Relaxed structures from a DFT study of the aqueous cleavage of the Si-Si bond of Si(SiH3)F2-SiH3 (a cluster model of silicon) by water (helped by H3PO4); 3 further explicit waters

They can include metastable forms and fragments. Learned potentials proposed many of the starting structures.

The reactants' complex (2 F, 17 H, 8 O, 1 P and 3 Si atoms, singlet), relaxed in B3LYP-D4 in a continuum of water:
31
pbc="F F F"
F 0.49 -2.54 -3.989
Si 0.544 -1.614 -2.632
F 1.021 -0.187 -3.304
Si 2.288 -2.478 -1.314
Si -1.675 -1.45 -1.88
O -0.109 -1.409 1.87
O 1.856 1.648 0.915
P 1.073 1.279 -0.378
O -0.09 2.3 -0.582
O 2.134 1.624 -1.499
O 0.624 -0.146 -0.443
O -2.323 1.883 0.557
O 0.542 2.45 2.928
O -1.497 0.676 2.827
H 1.742 -2.972 -0.027
H 3.308 -1.43 -1.068
H 2.936 -3.618 -2.018
H -2.11 -0.033 -1.861
H -1.783 -2.035 -0.522
H -2.572 -2.211 -2.792
H 1.949 1.173 -2.347
H 0.174 -0.999 1.017
H 1.308 1.993 1.727
H -0.996 2.095 -0.126
H -2.063 0.448 3.58
H -0.664 -2.16 1.61
H -2.873 1.279 0.034
H -0.249 1.852 2.983
H 0.186 3.34 2.781
H -2.132 1.405 1.406
H -1.04 -0.164 2.545

The products' complex (2 F, 17 H, 8 O, 1 P and 3 Si atoms, singlet), relaxed in B3LYP-D4 in a continuum of water:
31
pbc="F F F"
F 0.775 -3.098 0.74
Si 1.547 -2.077 1.73
F 2.427 -3.097 2.628
Si 2.944 -0.628 0.542
Si 1.416 3.211 -1.168
O -2.228 -2.361 2.261
O -0.074 -0.245 -0.089
P -1.17 0.571 0.697
O -0.637 0.859 2.057
O -1.53 1.864 -0.091
O -2.489 -0.287 0.69
O -2.024 1.505 -2.573
O -0.667 -0.919 -2.562
O 0.479 -1.439 2.773
H 2.736 -0.814 -0.912
H 2.66 0.767 0.943
H 4.352 -0.959 0.882
H 1.269 1.888 -1.815
H 0.328 4.114 -1.618
H 2.723 3.799 -1.558
H -2.444 -1.11 1.285
H -2.824 -2.332 3.026
H -0.295 -0.549 -1.021
H 1.372 3.066 0.305
H -1.774 1.746 -1.085
H -1.609 0.623 -2.72
H -2.967 1.383 -2.765
H -1.177 -1.739 -2.668
H 0.104 -1.016 -3.146
H -1.333 -2.203 2.626
H 0.108 -0.523 2.605

An intermediate (2 F, 17 H, 8 O, 1 P and 3 Si atoms, singlet), relaxed in B3LYP-D4 in a continuum of water:
31
pbc="F F F"
F -3.712 0.989 0.561
Si -1.998 0.969 0.345
F -0.126 0.849 0.154
Si -2.117 1.279 -1.987
Si -1.548 2.709 1.862
O 1.693 0.181 -1.693
O 1.625 0.074 1.89
P 2.527 -1.131 1.442
O 1.798 -2.424 1.337
O 3.628 -1.256 2.558
O 3.298 -0.71 0.146
O -1.89 -0.637 0.914
O 0.249 -2.046 -2.389
O -0.416 -2.538 0.028
H -0.983 2.09 -2.511
H -3.38 1.947 -2.408
H -2.065 -0.041 -2.681
H -0.614 2.248 2.929
H -2.762 3.257 2.53
H -0.88 3.84 1.158
H 0.999 0.596 -1.13
H 2.013 0.874 -2.292
H 0.915 0.362 1.244
H 0.457 -2.517 0.554
H 4.214 -0.486 2.671
H -0.522 -1.779 -2.915
H -2.748 -1.004 1.181
H 0.794 -1.228 -2.294
H 2.724 -0.353 -0.616
H -0.181 -2.348 -0.959
H -0.996 -1.765 0.371
